Relaxed structures from a DFT study of these cases:
- MoO2Cl2 adsorbed on a full inhibitor layer of aniline (bound by aniline → aniline*; 1.8 per nm²) on bare Pt(111)
- the reaction MoO2Cl2 → MoO2Cl* + Cl* at a full inhibitor layer of aniline (bound by aniline → aniline*; 1.8 per nm²) on bare Pt(111)
- MoO2Cl2 adsorbed on a full inhibitor layer of aniline (bound by aniline → aniline*; 1.8 per nm²), less one molecule per cell, on bare Pt(111)
- the reaction MoO2Cl2 → MoO2Cl* + Cl* at a full inhibitor layer of aniline (bound by aniline → aniline*; 1.8 per nm²), less one molecule per cell, on bare Pt(111)

They can include metastable forms and reference structures, such as a clean host or a free molecule. Learned potentials proposed many of the starting structures, and made any amorphous part.

A slab (C18Cl2H21MoN3O2Pt100), relaxed in r2SCAN+rVV10 with the first 50 atoms held:
147
Lattice="13.878 0 0 -6.939 12.0187 0 0 0 25" pbc="T T F"
Pt 0 1.602 6
Pt 2.776 1.602 6
Pt 5.551 1.602 6
Pt 8.327 1.602 6
Pt 11.102 1.602 6
Pt -1.388 4.006 6
Pt 1.388 4.006 6
Pt 4.163 4.006 6
Pt 6.939 4.006 6
Pt 9.715 4.006 6
Pt -2.776 6.41 6
Pt 0 6.41 6
Pt 2.776 6.41 6
Pt 5.551 6.41 6
Pt 8.327 6.41 6
Pt -4.163 8.814 6
Pt -1.388 8.814 6
Pt 1.388 8.814 6
Pt 4.163 8.814 6
Pt 6.939 8.814 6
Pt -5.551 11.217 6
Pt -2.776 11.217 6
Pt 0 11.217 6
Pt 2.776 11.217 6
Pt 5.551 11.217 6
Pt 1.388 0.801 8.266
Pt 4.163 0.801 8.266
Pt 6.939 0.801 8.266
Pt 9.715 0.801 8.266
Pt 12.49 0.801 8.266
Pt 0 3.205 8.266
Pt 2.776 3.205 8.266
Pt 5.551 3.205 8.266
Pt 8.327 3.205 8.266
Pt 11.102 3.205 8.266
Pt -1.388 5.609 8.266
Pt 1.388 5.609 8.266
Pt 4.163 5.609 8.266
Pt 6.939 5.609 8.266
Pt 9.715 5.609 8.266
Pt -2.776 8.012 8.266
Pt 0 8.012 8.266
Pt 2.776 8.012 8.266
Pt 5.551 8.012 8.266
Pt 8.327 8.012 8.266
Pt -4.163 10.416 8.266
Pt -1.388 10.416 8.266
Pt 1.388 10.416 8.266
Pt 4.163 10.416 8.266
Pt 6.939 10.416 8.266
Pt 11.08 0.01 10.533
Pt -1.377 2.399 10.465
Pt 1.431 2.362 10.515
Pt 6.94 2.369 10.51
Pt 9.73 2.475 10.528
Pt 0.026 4.788 10.46
Pt 2.807 4.769 10.504
Pt 5.521 4.79 10.518
Pt 8.337 4.835 10.537
Pt -1.407 7.214 10.51
Pt 1.393 7.222 10.492
Pt 4.159 7.246 10.526
Pt 6.955 7.187 10.534
Pt -5.519 9.59 10.533
Pt 0.005 9.617 10.51
Pt 5.538 9.602 10.51
Pt -6.924 11.999 10.472
Pt 2.826 0.006 10.566
Pt 4.208 2.353 10.555
Pt -2.775 4.844 10.551
Pt -4.161 7.226 10.555
Pt 2.769 9.634 10.562
Pt -2.794 9.666 10.595
Pt -1.322 11.993 10.635
Pt 1.418 12.01 10.573
Pt -1.327 3.981 12.746
Pt 6.922 3.989 12.705
Pt 2.77 6.324 12.741
Pt -1.376 8.81 12.746
Pt 5.625 11.254 12.75
Pt -0.027 1.6 12.777
Pt 8.418 1.687 12.762
Pt 11.165 1.694 12.793
Pt 1.366 3.99 12.767
Pt 0.04 6.325 12.76
Pt 5.465 6.397 12.783
Pt 1.359 8.675 12.82
Pt 6.885 8.842 12.765
Pt -5.567 11.164 12.758
Pt 5.703 1.506 12.934
Pt 2.688 1.572 12.87
Pt 4.147 3.934 12.906
Pt 9.741 4.065 12.949
Pt -2.672 6.417 12.866
Pt 8.184 6.415 12.906
Pt 4.139 8.837 12.909
Pt 2.889 11.358 12.923
Pt -4.142 8.761 12.972
Pt 0.138 11.071 12.984
Pt -2.766 11.211 13.028
C 2.885 2.238 14.896
C 5.347 2.361 14.945
C 4.086 3.1 14.86
C 9.618 4.82 14.939
C 8.428 5.691 14.939
C -2.9 6.956 14.929
C 8.504 7.112 14.948
C -4.096 7.836 14.902
C 1.185 9.033 14.91
C 3.69 9.324 14.936
C 0.931 10.5 14.903
C 3.448 10.78 14.941
C 4.203 0.073 14.977
C 5.402 0.94 14.982
C 2.137 11.333 14.969
C 2.947 0.825 15.138
C -3 5.539 15.146
H 1.962 2.725 15.199
H 7.494 5.232 15.247
C 2.502 8.521 15.203
H 8.959 0.34 15.305
H 6.226 2.91 15.265
H -1.988 7.419 15.296
H 7.632 7.671 15.27
H 0.371 8.429 15.303
H 4.277 11.405 15.258
H 6.313 0.502 15.362
H -1.94 3.854 15.502
H 4.026 3.983 15.499
H 4.568 9.019 15.504
H -5.15 11.228 15.472
H 9.522 3.928 15.558
H -1.039 5.277 15.595
H -4.034 8.693 15.575
H 0.128 10.792 15.582
N 1.887 0.192 15.699
H 1.006 0.694 15.692
N -1.959 4.855 15.67
H 3.564 6.879 15.682
N 2.654 7.314 15.749
H -2.665 11.238 15.653
H 1.872 6.673 15.841
O 0.913 5.127 16.586
O -0.087 2.49 16.732
Mo 0.709 3.738 17.567
Cl 2.733 3.012 18.31
Cl -0.43 4.269 19.455

A slab (C18Cl2H21MoN3O2Pt100), relaxed in r2SCAN+rVV10 with the first 50 atoms held:
147
Lattice="13.878 0 0 -6.939 12.0187 0 0 0 25" pbc="T T F"
Pt 0 1.602 6
Pt 2.776 1.602 6
Pt 5.551 1.602 6
Pt 8.327 1.602 6
Pt 11.102 1.602 6
Pt -1.388 4.006 6
Pt 1.388 4.006 6
Pt 4.163 4.006 6
Pt 6.939 4.006 6
Pt 9.715 4.006 6
Pt -2.776 6.41 6
Pt 0 6.41 6
Pt 2.776 6.41 6
Pt 5.551 6.41 6
Pt 8.327 6.41 6
Pt -4.163 8.814 6
Pt -1.388 8.814 6
Pt 1.388 8.814 6
Pt 4.163 8.814 6
Pt 6.939 8.814 6
Pt -5.551 11.217 6
Pt -2.776 11.217 6
Pt 0 11.217 6
Pt 2.776 11.217 6
Pt 5.551 11.217 6
Pt 1.388 0.801 8.266
Pt 4.163 0.801 8.266
Pt 6.939 0.801 8.266
Pt 9.715 0.801 8.266
Pt 12.49 0.801 8.266
Pt 0 3.205 8.266
Pt 2.776 3.205 8.266
Pt 5.551 3.205 8.266
Pt 8.327 3.205 8.266
Pt 11.102 3.205 8.266
Pt -1.388 5.609 8.266
Pt 1.388 5.609 8.266
Pt 4.163 5.609 8.266
Pt 6.939 5.609 8.266
Pt 9.715 5.609 8.266
Pt -2.776 8.012 8.266
Pt 0 8.012 8.266
Pt 2.776 8.012 8.266
Pt 5.551 8.012 8.266
Pt 8.327 8.012 8.266
Pt -4.163 10.416 8.266
Pt -1.388 10.416 8.266
Pt 1.388 10.416 8.266
Pt 4.163 10.416 8.266
Pt 6.939 10.416 8.266
Pt 11.068 0.03 10.529
Pt -1.349 2.383 10.51
Pt 6.932 2.381 10.477
Pt 9.764 2.477 10.536
Pt 2.793 4.746 10.503
Pt -2.762 4.844 10.549
Pt 0.035 4.785 10.458
Pt 5.509 4.791 10.497
Pt 8.347 4.836 10.521
Pt -4.163 7.237 10.546
Pt -1.403 7.218 10.508
Pt 1.387 7.222 10.487
Pt 4.153 7.245 10.51
Pt 6.955 7.183 10.505
Pt -0.005 9.621 10.504
Pt 5.527 9.611 10.484
Pt -6.912 12.005 10.498
Pt 8.34 0.001 10.56
Pt 1.408 2.334 10.565
Pt 4.175 2.334 10.554
Pt -5.518 9.618 10.552
Pt 2.758 9.64 10.55
Pt -2.798 9.672 10.605
Pt -1.352 11.995 10.63
Pt -4.141 12.002 10.685
Pt 8.402 1.711 12.732
Pt -1.325 4.007 12.741
Pt 6.925 4.02 12.671
Pt 2.764 6.32 12.717
Pt -1.386 8.825 12.745
Pt 6.853 8.814 12.699
Pt 5.564 11.246 12.69
Pt 11.102 1.746 12.838
Pt 1.37 3.982 12.786
Pt 0.039 6.32 12.768
Pt 5.458 6.405 12.766
Pt 1.336 8.677 12.812
Pt 5.717 1.524 12.883
Pt 4.156 3.958 12.881
Pt 9.712 4.133 12.943
Pt -2.662 6.434 12.853
Pt 8.178 6.443 12.893
Pt 4.106 8.82 12.886
Pt -5.525 11.165 12.89
Pt 2.846 11.345 12.901
Pt 0.009 1.58 12.952
Pt 2.732 1.621 12.975
Pt -4.108 8.76 12.964
Pt 0.114 11.08 12.959
Pt -2.729 11.276 13.174
C 4.258 3.172 14.835
C 5.547 2.483 14.879
C 8.369 5.744 14.938
C -2.907 6.9 14.921
C 8.502 7.162 14.94
C -4.072 7.83 14.892
C 1.081 9.05 14.903
C 3.589 9.258 14.914
C 0.865 10.519 14.891
C 3.38 10.713 14.922
C 5.674 1.066 14.954
C 3.094 2.245 14.968
C 9.526 4.83 14.957
C 2.095 11.315 14.953
C 4.511 0.148 15.105
O 11.428 1.848 15.119
H 6.428 3.073 15.112
C 2.376 8.482 15.138
Cl 7.411 11.023 15.104
H 7.413 5.327 15.239
C -3.077 5.497 15.21
H 7.651 7.76 15.248
H 8.969 0.321 15.304
H 6.636 0.69 15.272
Mo 13.064 1.246 15.308
H -1.987 7.334 15.307
H 0.244 8.462 15.272
H 4.21 11.296 15.288
H 2.204 2.721 15.371
C 3.342 0.928 15.517
H 9.384 3.919 15.538
H 4.199 4.062 15.466
H 1.698 6.619 15.503
H 3.373 6.77 15.456
H 4.448 8.931 15.501
N 2.491 7.233 15.644
H -3.98 8.696 15.551
H 0.071 10.833 15.569
H -2.168 3.77 15.723
H -1.15 5.141 15.726
N -2.093 4.783 15.768
H -2.224 11.326 15.773
O 0.123 2.439 16.077
N 2.563 0.485 16.488
H 1.74 1.017 16.746
H -4.372 11.53 16.744
Cl 12.532 0.007 17.306

A slab (C18Cl2H21MoN3O2Pt100), relaxed in r2SCAN+rVV10 with the first 50 atoms held:
147
Lattice="13.878 0 0 -6.939 12.0187 0 0 0 25" pbc="T T F"
Pt 0 1.602 6
Pt 2.776 1.602 6
Pt 5.551 1.602 6
Pt 8.327 1.602 6
Pt 11.102 1.602 6
Pt -1.388 4.006 6
Pt 1.388 4.006 6
Pt 4.163 4.006 6
Pt 6.939 4.006 6
Pt 9.715 4.006 6
Pt -2.776 6.41 6
Pt 0 6.41 6
Pt 2.776 6.41 6
Pt 5.551 6.41 6
Pt 8.327 6.41 6
Pt -4.163 8.814 6
Pt -1.388 8.814 6
Pt 1.388 8.814 6
Pt 4.163 8.814 6
Pt 6.939 8.814 6
Pt -5.551 11.217 6
Pt -2.776 11.217 6
Pt 0 11.217 6
Pt 2.776 11.217 6
Pt 5.551 11.217 6
Pt 1.388 0.801 8.266
Pt 4.163 0.801 8.266
Pt 6.939 0.801 8.266
Pt 9.715 0.801 8.266
Pt 12.49 0.801 8.266
Pt 0 3.205 8.266
Pt 2.776 3.205 8.266
Pt 5.551 3.205 8.266
Pt 8.327 3.205 8.266
Pt 11.102 3.205 8.266
Pt -1.388 5.609 8.266
Pt 1.388 5.609 8.266
Pt 4.163 5.609 8.266
Pt 6.939 5.609 8.266
Pt 9.715 5.609 8.266
Pt -2.776 8.012 8.266
Pt 0 8.012 8.266
Pt 2.776 8.012 8.266
Pt 5.551 8.012 8.266
Pt 8.327 8.012 8.266
Pt -4.163 10.416 8.266
Pt -1.388 10.416 8.266
Pt 1.388 10.416 8.266
Pt 4.163 10.416 8.266
Pt 6.939 10.416 8.266
Pt -1.349 2.379 10.517
Pt 6.939 2.375 10.491
Pt 9.759 2.462 10.517
Pt 0.023 4.775 10.461
Pt 2.791 4.759 10.498
Pt 5.518 4.801 10.495
Pt 8.35 4.828 10.525
Pt -4.162 7.223 10.546
Pt -1.411 7.207 10.501
Pt 1.383 7.217 10.484
Pt 6.953 7.18 10.505
Pt 4.151 7.258 10.518
Pt -5.529 9.596 10.513
Pt -0.003 9.615 10.494
Pt 5.52 9.618 10.516
Pt 6.939 12.009 10.515
Pt 2.823 0.015 10.565
Pt 1.41 2.336 10.564
Pt 4.186 2.357 10.558
Pt -2.768 4.828 10.553
Pt 2.755 9.638 10.563
Pt -2.804 9.675 10.585
Pt -1.332 12.004 10.614
Pt 1.422 12.015 10.561
Pt 4.164 12.013 10.61
Pt 8.423 1.71 12.743
Pt 6.93 4.009 12.674
Pt 2.759 6.332 12.721
Pt -1.409 8.805 12.724
Pt 6.873 8.802 12.706
Pt -5.516 11.148 12.722
Pt 11.126 1.725 12.82
Pt -1.347 3.999 12.765
Pt 1.352 3.995 12.768
Pt 4.186 3.981 12.845
Pt 0.02 6.318 12.758
Pt 5.454 6.43 12.769
Pt 1.321 8.671 12.806
Pt 5.628 11.216 12.846
Pt 5.73 1.518 12.896
Pt 2.688 1.598 12.936
Pt -2.681 6.424 12.857
Pt 8.178 6.42 12.888
Pt 4.073 8.851 12.935
Pt 0.072 11.068 12.929
Pt 2.832 11.367 12.941
Pt -0.039 1.596 13.026
Pt 9.722 4.105 12.963
Pt -4.133 8.748 12.96
Pt -2.772 11.238 13.052
C 4.313 3.265 14.832
C 5.511 2.426 14.892
C 3.062 2.525 14.927
C 8.335 5.726 14.933
C -2.936 6.876 14.92
C 8.473 7.145 14.935
C -4.1 7.811 14.89
C 0.987 9.015 14.889
C 0.716 10.473 14.875
C 4.185 0.237 14.953
C 5.445 1.005 14.958
C 2.981 1.103 14.998
C 9.49 4.809 14.969
C 3.482 9.328 14.953
C 3.213 10.781 14.98
C 1.902 11.316 14.973
H 6.441 2.897 15.194
H 7.376 5.313 15.227
C -3.12 5.48 15.249
H 7.621 7.745 15.236
H 0.167 8.393 15.237
C 2.299 8.501 15.151
Cl 6.287 10.954 15.173
H 8.717 0.323 15.304
H 6.323 0.505 15.34
H 2.187 3.074 15.255
H -2.02 7.311 15.315
H -5.314 11.65 15.35
H 4.354 4.175 15.431
H 3.996 11.417 15.364
Mo -0.418 1.627 15.542
O 11.744 1.803 15.53
H 1.682 6.613 15.526
H 3.355 6.828 15.501
H 4.345 9.03 15.547
H -0.121 10.749 15.515
H 9.337 3.903 15.555
H -4.007 8.675 15.55
N 1.801 0.591 15.651
N 2.451 7.259 15.659
H -2.781 11.426 15.665
N -2.161 4.78 15.843
O 0.201 3.171 15.909
H 11.642 3.764 15.857
H -1.216 5.133 15.873
H 1.943 0.568 16.662
Cl -0.258 0.76 17.779

A slab (C18Cl2H21MoN3O2Pt100), relaxed in r2SCAN+rVV10 with the first 50 atoms held:
147
Lattice="13.878 0 0 -6.939 12.0187 0 0 0 25" pbc="T T F"
Pt 0 1.602 6
Pt 2.776 1.602 6
Pt 5.551 1.602 6
Pt 8.327 1.602 6
Pt 11.102 1.602 6
Pt -1.388 4.006 6
Pt 1.388 4.006 6
Pt 4.163 4.006 6
Pt 6.939 4.006 6
Pt 9.715 4.006 6
Pt -2.776 6.41 6
Pt 0 6.41 6
Pt 2.776 6.41 6
Pt 5.551 6.41 6
Pt 8.327 6.41 6
Pt -4.163 8.814 6
Pt -1.388 8.814 6
Pt 1.388 8.814 6
Pt 4.163 8.814 6
Pt 6.939 8.814 6
Pt -5.551 11.217 6
Pt -2.776 11.217 6
Pt 0 11.217 6
Pt 2.776 11.217 6
Pt 5.551 11.217 6
Pt 1.388 0.801 8.266
Pt 4.163 0.801 8.266
Pt 6.939 0.801 8.266
Pt 9.715 0.801 8.266
Pt 12.49 0.801 8.266
Pt 0 3.205 8.266
Pt 2.776 3.205 8.266
Pt 5.551 3.205 8.266
Pt 8.327 3.205 8.266
Pt 11.102 3.205 8.266
Pt -1.388 5.609 8.266
Pt 1.388 5.609 8.266
Pt 4.163 5.609 8.266
Pt 6.939 5.609 8.266
Pt 9.715 5.609 8.266
Pt -2.776 8.012 8.266
Pt 0 8.012 8.266
Pt 2.776 8.012 8.266
Pt 5.551 8.012 8.266
Pt 8.327 8.012 8.266
Pt -4.163 10.416 8.266
Pt -1.388 10.416 8.266
Pt 1.388 10.416 8.266
Pt 4.163 10.416 8.266
Pt 6.939 10.416 8.266
Pt 8.38 0.021 10.539
Pt 1.386 2.363 10.517
Pt 6.958 2.363 10.527
Pt 12.467 2.401 10.509
Pt 0.013 4.784 10.474
Pt 2.796 4.766 10.517
Pt 5.514 4.762 10.512
Pt 8.343 4.808 10.546
Pt -1.398 7.2 10.505
Pt 1.4 7.235 10.527
Pt 4.168 7.244 10.53
Pt 6.944 7.165 10.524
Pt 9.713 7.198 10.542
Pt -5.525 9.578 10.512
Pt 0.029 9.591 10.492
Pt 5.529 9.607 10.511
Pt -4.151 12.017 10.543
Pt -1.384 12.013 10.513
Pt 6.936 12.001 10.479
Pt 11.086 0.041 10.552
Pt 4.173 2.374 10.552
Pt 9.728 2.453 10.618
Pt -2.776 4.823 10.559
Pt -2.795 9.637 10.568
Pt 2.786 9.619 10.568
Pt 6.915 3.97 12.716
Pt 2.772 6.287 12.729
Pt -1.365 8.833 12.744
Pt 6.937 8.821 12.733
Pt -5.583 11.156 12.742
Pt 0.028 11.184 12.677
Pt 5.585 11.22 12.745
Pt -0.046 1.593 12.82
Pt 2.641 1.554 12.849
Pt -1.349 4.001 12.796
Pt 1.345 3.979 12.781
Pt 0.037 6.342 12.762
Pt 5.483 6.285 12.766
Pt 5.635 1.544 12.86
Pt 8.443 1.645 12.894
Pt -2.662 6.448 12.861
Pt 8.196 6.384 12.891
Pt 1.362 8.749 12.94
Pt -4.149 8.756 12.929
Pt -2.792 11.197 12.92
Pt 2.839 11.218 12.856
Pt 11.154 1.644 13.026
Pt 4.094 3.862 13.014
Pt 9.77 4.095 12.996
Pt 4.239 8.715 12.955
C 5.462 0.778 14.892
C 2.858 1.915 14.932
C 5.32 2.192 14.929
C 4.018 2.851 14.911
C 8.408 5.71 14.95
C -2.927 6.994 14.896
C 8.472 7.132 14.922
C -4.134 7.866 14.859
C 4.072 9.702 14.932
C 1.6 9.783 14.916
C 2.859 10.517 14.866
C -2.615 11.876 14.925
C 9.608 4.858 15
C 4.019 8.283 15.094
C 1.546 8.362 15.082
H 6.425 0.38 15.181
C 3.062 0.515 15.239
Mo 12.782 1.526 15.152
Cl 8.406 1.624 15.217
H 6.181 2.766 15.247
H 7.475 5.241 15.247
H 7.595 7.695 15.224
H 4.994 10.209 15.193
H 0.708 10.352 15.154
H 1.94 2.336 15.332
C -3.044 5.608 15.275
H -2.033 7.489 15.273
C 2.759 7.622 15.282
H 4.904 7.756 15.435
H 0.624 7.905 15.425
H 2.877 11.461 15.413
H -4.076 8.718 15.541
H -2.434 10.974 15.512
H 3.926 3.684 15.61
H 9.493 3.944 15.583
H 1.88 5.841 15.641
H 3.559 5.829 15.677
O 6.346 11.999 15.711
O -0.06 2.747 15.763
N 2.721 6.379 15.821
H -4.704 10.81 15.818
H 1.165 0.105 15.944
N -2.057 5.019 15.938
H -1.138 5.432 15.939
N -4.806 11.814 15.856
H -2.103 4.026 16.135
Cl 11.062 1.907 16.686

A slab (C18Cl2H21MoN3O2Pt100), relaxed in r2SCAN+rVV10 with the first 50 atoms held:
147
Lattice="13.878 0 0 -6.939 12.0187 0 0 0 25" pbc="T T F"
Pt 0 1.602 6
Pt 2.776 1.602 6
Pt 5.551 1.602 6
Pt 8.327 1.602 6
Pt 11.102 1.602 6
Pt -1.388 4.006 6
Pt 1.388 4.006 6
Pt 4.163 4.006 6
Pt 6.939 4.006 6
Pt 9.715 4.006 6
Pt -2.776 6.41 6
Pt 0 6.41 6
Pt 2.776 6.41 6
Pt 5.551 6.41 6
Pt 8.327 6.41 6
Pt -4.163 8.814 6
Pt -1.388 8.814 6
Pt 1.388 8.814 6
Pt 4.163 8.814 6
Pt 6.939 8.814 6
Pt -5.551 11.217 6
Pt -2.776 11.217 6
Pt 0 11.217 6
Pt 2.776 11.217 6
Pt 5.551 11.217 6
Pt 1.388 0.801 8.266
Pt 4.163 0.801 8.266
Pt 6.939 0.801 8.266
Pt 9.715 0.801 8.266
Pt 12.49 0.801 8.266
Pt 0 3.205 8.266
Pt 2.776 3.205 8.266
Pt 5.551 3.205 8.266
Pt 8.327 3.205 8.266
Pt 11.102 3.205 8.266
Pt -1.388 5.609 8.266
Pt 1.388 5.609 8.266
Pt 4.163 5.609 8.266
Pt 6.939 5.609 8.266
Pt 9.715 5.609 8.266
Pt -2.776 8.012 8.266
Pt 0 8.012 8.266
Pt 2.776 8.012 8.266
Pt 5.551 8.012 8.266
Pt 8.327 8.012 8.266
Pt -4.163 10.416 8.266
Pt -1.388 10.416 8.266
Pt 1.388 10.416 8.266
Pt 4.163 10.416 8.266
Pt 6.939 10.416 8.266
Pt 2.785 0.023 10.542
Pt 5.549 0.002 10.509
Pt 8.383 0.014 10.548
Pt 1.392 2.394 10.516
Pt 4.165 2.405 10.542
Pt 6.96 2.359 10.523
Pt 12.468 2.396 10.507
Pt 0.012 4.788 10.472
Pt 5.523 4.769 10.51
Pt 8.35 4.808 10.541
Pt -1.398 7.201 10.497
Pt 1.413 7.218 10.543
Pt 4.158 7.229 10.542
Pt 6.948 7.169 10.515
Pt 9.714 7.208 10.539
Pt -5.521 9.591 10.509
Pt 0.03 9.586 10.486
Pt 5.529 9.602 10.508
Pt 6.937 12.004 10.476
Pt 11.085 0.031 10.568
Pt 9.729 2.446 10.62
Pt -2.777 4.821 10.555
Pt 2.803 4.838 10.592
Pt 2.785 9.619 10.555
Pt -2.801 9.651 10.561
Pt 6.926 3.966 12.707
Pt 0.011 6.354 12.748
Pt -1.402 8.846 12.734
Pt 6.972 8.827 12.726
Pt -5.575 11.176 12.742
Pt 0.016 11.19 12.678
Pt -0.042 1.598 12.811
Pt 2.647 1.59 12.845
Pt 5.634 1.557 12.845
Pt -1.344 3.996 12.786
Pt 1.357 4.022 12.778
Pt 5.518 6.305 12.753
Pt -2.683 6.44 12.848
Pt 5.592 11.219 12.756
Pt 8.449 1.604 12.897
Pt 8.23 6.374 12.881
Pt 4.285 8.744 12.901
Pt -4.148 8.768 12.94
Pt 1.306 8.776 12.882
Pt -2.804 11.22 12.919
Pt 2.838 11.159 12.912
Pt 11.151 1.623 13.023
Pt 4.104 3.904 12.994
Pt 9.772 4.062 12.993
Pt 2.774 6.391 12.979
C 5.451 0.797 14.883
C 2.874 1.991 14.924
C 5.339 2.214 14.913
C 4.052 2.9 14.895
C 8.42 5.694 14.942
C -2.917 6.974 14.891
C 8.484 7.116 14.92
C -4.123 7.85 14.864
C 1.536 8.143 14.917
C 4.012 8.087 14.938
C 4.043 9.513 14.941
C 1.58 9.569 14.918
C 2.829 10.333 14.885
C -2.645 11.918 14.918
C 9.616 4.836 14.996
C 2.756 7.304 14.953
Mo 12.737 1.423 15.147
H 6.406 0.377 15.168
C 3.046 0.588 15.228
Cl 8.422 1.563 15.216
H 6.213 2.769 15.229
H 7.484 5.228 15.233
H 7.605 7.677 15.22
H 0.685 10.103 15.222
H 1.961 2.427 15.316
C -3.034 5.585 15.265
H -2.019 7.465 15.261
H 4.893 7.559 15.292
H 0.63 7.662 15.274
H 4.955 10.006 15.259
H -4.063 8.7 15.549
H -2.483 11.019 15.515
H 2.837 11.242 15.488
H 3.981 3.739 15.59
H 9.498 3.925 15.582
H 1.951 5.625 15.739
O 6.26 11.875 15.673
O -0.041 2.584 15.763
H -4.783 10.904 15.802
N -2.04 4.99 15.913
H -1.127 5.416 15.938
H 3.581 5.725 15.879
N 2.723 6.263 15.916
N -4.835 11.911 15.857
H 1.159 0.243 15.972
H -2.085 3.997 16.113
Cl 11.064 1.889 16.703

A slab (C18H21N3Pt100), relaxed in r2SCAN+rVV10 with the first 50 atoms held:
142
Lattice="13.878 0 0 -6.939 12.0187 0 0 0 22.5" pbc="T T F"
Pt 0 1.602 6
Pt 2.776 1.602 6
Pt 5.551 1.602 6
Pt 8.327 1.602 6
Pt 11.102 1.602 6
Pt -1.388 4.006 6
Pt 1.388 4.006 6
Pt 4.163 4.006 6
Pt 6.939 4.006 6
Pt 9.715 4.006 6
Pt -2.776 6.41 6
Pt 0 6.41 6
Pt 2.776 6.41 6
Pt 5.551 6.41 6
Pt 8.327 6.41 6
Pt -4.163 8.814 6
Pt -1.388 8.814 6
Pt 1.388 8.814 6
Pt 4.163 8.814 6
Pt 6.939 8.814 6
Pt -5.551 11.217 6
Pt -2.776 11.217 6
Pt 0 11.217 6
Pt 2.776 11.217 6
Pt 5.551 11.217 6
Pt 1.388 0.801 8.266
Pt 4.163 0.801 8.266
Pt 6.939 0.801 8.266
Pt 9.715 0.801 8.266
Pt 12.49 0.801 8.266
Pt 0 3.205 8.266
Pt 2.776 3.205 8.266
Pt 5.551 3.205 8.266
Pt 8.327 3.205 8.266
Pt 11.102 3.205 8.266
Pt -1.388 5.609 8.266
Pt 1.388 5.609 8.266
Pt 4.163 5.609 8.266
Pt 6.939 5.609 8.266
Pt 9.715 5.609 8.266
Pt -2.776 8.012 8.266
Pt 0 8.012 8.266
Pt 2.776 8.012 8.266
Pt 5.551 8.012 8.266
Pt 8.327 8.012 8.266
Pt -4.163 10.416 8.266
Pt -1.388 10.416 8.266
Pt 1.388 10.416 8.266
Pt 4.163 10.416 8.266
Pt 6.939 10.416 8.266
Pt 5.547 0.003 10.523
Pt 11.085 0.001 10.533
Pt 1.421 2.401 10.531
Pt 6.944 2.361 10.507
Pt 12.493 2.391 10.475
Pt 9.733 2.47 10.545
Pt 0.029 4.791 10.468
Pt 5.531 4.774 10.513
Pt 8.351 4.827 10.535
Pt -1.401 7.204 10.514
Pt 1.413 7.218 10.544
Pt 4.161 7.227 10.546
Pt 6.959 7.179 10.521
Pt -5.516 9.599 10.515
Pt 0.024 9.583 10.492
Pt 5.534 9.589 10.512
Pt 1.435 12.012 10.517
Pt 6.942 12.002 10.473
Pt 2.788 0.035 10.558
Pt 4.174 2.405 10.557
Pt -2.771 4.838 10.553
Pt 2.812 4.843 10.603
Pt -4.155 7.225 10.551
Pt 2.783 9.607 10.566
Pt -2.801 9.664 10.571
Pt -1.34 3.95 12.743
Pt 6.959 3.96 12.706
Pt 0.011 6.342 12.75
Pt 6.974 8.839 12.741
Pt -1.405 8.853 12.741
Pt -5.585 11.186 12.748
Pt 0.032 11.196 12.698
Pt -0.045 1.587 12.79
Pt 8.426 1.584 12.785
Pt 11.132 1.598 12.813
Pt 1.359 4.02 12.797
Pt 5.539 6.321 12.751
Pt 5.592 11.247 12.759
Pt 2.663 1.602 12.895
Pt 5.676 1.56 12.883
Pt -2.682 6.404 12.873
Pt 8.247 6.379 12.888
Pt 1.304 8.77 12.887
Pt 4.285 8.77 12.902
Pt -2.798 11.228 12.948
Pt 2.821 11.195 12.921
Pt 4.142 3.932 12.973
Pt 9.752 3.99 12.966
Pt 2.783 6.397 12.987
Pt -4.142 8.773 12.963
C 5.442 0.83 14.926
C 5.412 2.252 14.931
C 4.157 3.016 14.901
C 9.665 4.821 14.937
C 8.461 5.67 14.929
C -2.9 6.993 14.928
C 8.508 7.094 14.933
C 2.779 7.318 14.949
C -4.11 7.849 14.894
C 1.546 8.136 14.92
C 4.021 8.125 14.933
C 1.561 9.563 14.913
C 4.024 9.552 14.929
C 2.796 10.356 14.878
C -2.712 12.016 14.926
C 2.935 2.179 14.95
C 2.984 0.758 15.115
C -2.964 5.573 15.112
H 6.365 0.343 15.224
H 6.307 2.779 15.244
H 7.533 5.193 15.228
H 7.62 7.635 15.243
H 0.653 10.073 15.218
H 4.932 10.058 15.239
H 2.037 2.669 15.318
H -1.993 7.476 15.284
H 0.65 7.64 15.28
H 4.912 7.615 15.29
H -1.867 3.919 15.409
H -5.093 11.145 15.37
H 1.026 0.565 15.532
H -1.003 5.341 15.48
H 2.797 11.243 15.511
H 4.144 3.859 15.593
H 9.594 3.943 15.58
H -4.071 8.704 15.573
H -2.646 11.134 15.565
N 1.917 0.098 15.66
N -1.901 4.905 15.653
H 2.01 5.637 15.749
H 3.633 5.759 15.874
N 2.77 6.287 15.934
